Relaxed crystal structures

ThTe2 (P-3m1), relaxed in r2SCAN:
{"group": "P-3m1", "cell": {"a": 4.546, "c": 7.081}, "sites": [["Th", "1a", 0, 0, 0], ["Te", "2d", "1/3", "2/3", 0.2458]]}

Ca2Y2Te5 (P-3m1), relaxed in r2SCAN+rVV10:
{"group": "P-3m1", "cell": {"a": 4.418, "c": 17.789}, "sites": [["Te", "1a", 0, 0, 0], ["Ca", "2d", "1/3", "2/3", 0.1042], ["Te", "2d", "1/3", "2/3", 0.7915], ["Y", "2c", 0, 0, 0.3198], ["Te", "2d", "1/3", "2/3", 0.4063]]}

SrY2ThTe6 (C2/m), relaxed in r2SCAN+rVV10:
{"group": "C2/m", "cell": {"a": 7.676, "b": 13.308, "c": 14.694, "beta": 100.08}, "sites": [["Sr", "4g", 0, 0.3338, 0], ["Th", "4i", 0.4258, 0, 0.2755], ["Y", "8j", 0.4231, 0.3327, 0.2703], ["Te", "4i", 0.7176, 0, 0.1411], ["Te", "8j", 0.2124, 0.1662, 0.141], ["Te", "4i", 0.1205, 0, 0.384], ["Te", "8j", 0.6324, 0.1701, 0.3852]]}

CaY2ZrTe6 (C2/m), relaxed in r2SCAN+rVV10:
{"group": "C2/m", "cell": {"a": 7.437, "b": 12.796, "c": 14.258, "beta": 100.11}, "sites": [["Ca", "4g", 0, 0.3292, 0], ["Zr", "4i", 0.425, 0, 0.2728], ["Y", "8j", 0.4203, 0.3325, 0.2654], ["Te", "4i", 0.6984, 0, 0.1366], ["Te", "8j", 0.2131, 0.1593, 0.1349], ["Te", "4i", 0.1418, 0, 0.383], ["Te", "8j", 0.621, 0.1592, 0.3847]]}

CaLu2ZrTe6 (C2/m), relaxed in r2SCAN+rVV10:
{"group": "C2/m", "cell": {"a": 7.324, "b": 12.629, "c": 14.239, "beta": 99.93}, "sites": [["Ca", "4g", 0, 0.3307, 0], ["Zr", "4i", 0.4259, 0, 0.2738], ["Lu", "8j", 0.4202, 0.3321, 0.2653], ["Te", "4i", 0.7053, 0, 0.1381], ["Te", "8j", 0.2123, 0.1609, 0.137], ["Te", "4i", 0.135, 0, 0.3821], ["Te", "8j", 0.624, 0.1623, 0.3841]]}

TlYThTe4 (P2/m), relaxed in r2SCAN+rVV10:
{"group": "P2/m", "cell": {"a": 7.672, "b": 4.463, "c": 15.178, "beta": 99.84}, "sites": [["Tl", "1a", 0, 0, 0], ["Tl", "1e", 0.5, 0.5, 0], ["Th", "2m", 0.4266, 0, 0.2795], ["Y", "2n", 0.9255, 0.5, 0.2747], ["Te", "2m", 0.7179, 0, 0.153], ["Te", "2n", 0.2163, 0.5, 0.1522], ["Te", "2m", 0.1225, 0, 0.3863], ["Te", "2n", 0.637, 0.5, 0.3914]]}

PbY2ThTe6 (C2/m), relaxed in r2SCAN+rVV10:
{"group": "C2/m", "cell": {"a": 7.65, "b": 13.262, "c": 14.575, "beta": 100.13}, "sites": [["Pb", "4g", 0, 0.3349, 0], ["Th", "4i", 0.4245, 0, 0.2721], ["Y", "8j", 0.4223, 0.3323, 0.2683], ["Te", "4i", 0.7165, 0, 0.1367], ["Te", "8j", 0.2117, 0.167, 0.1367], ["Te", "4i", 0.1207, 0, 0.3831], ["Te", "8j", 0.6318, 0.1696, 0.3844]]}

CaLu2ZrTe6 (C2/m), relaxed in r2SCAN+rVV10:
{"group": "C2/m", "cell": {"a": 7.251, "b": 12.659, "c": 7.635, "beta": 108.15}, "sites": [["Zr", "2a", 0, 0, 0], ["Lu", "4g", 0, 0.3357, 0], ["Ca", "2d", 0, 0.5, 0.5], ["Te", "4i", 0.7581, 0, 0.2405], ["Te", "8j", 0.2366, 0.1647, 0.2373]]}

CaLu2ZrTe6 (Fdd2), relaxed in r2SCAN+rVV10:
{"group": "Fdd2", "cell": {"a": 12.055, "b": 8.538, "c": 25.318}, "sites": [["Ca", "8a", 0, 0, 0.75], ["Lu", "8a", 0, 0, 0.9166], ["Lu", "8a", 0, 0, 0.0816], ["Zr", "8a", 0, 0, 0.2517], ["Te", "16b", 0.2504, 0.9894, 0.0848], ["Te", "16b", 0.2405, -0.0039, 0.2498], ["Te", "16b", 0.251, 0.0119, 0.4177]]}
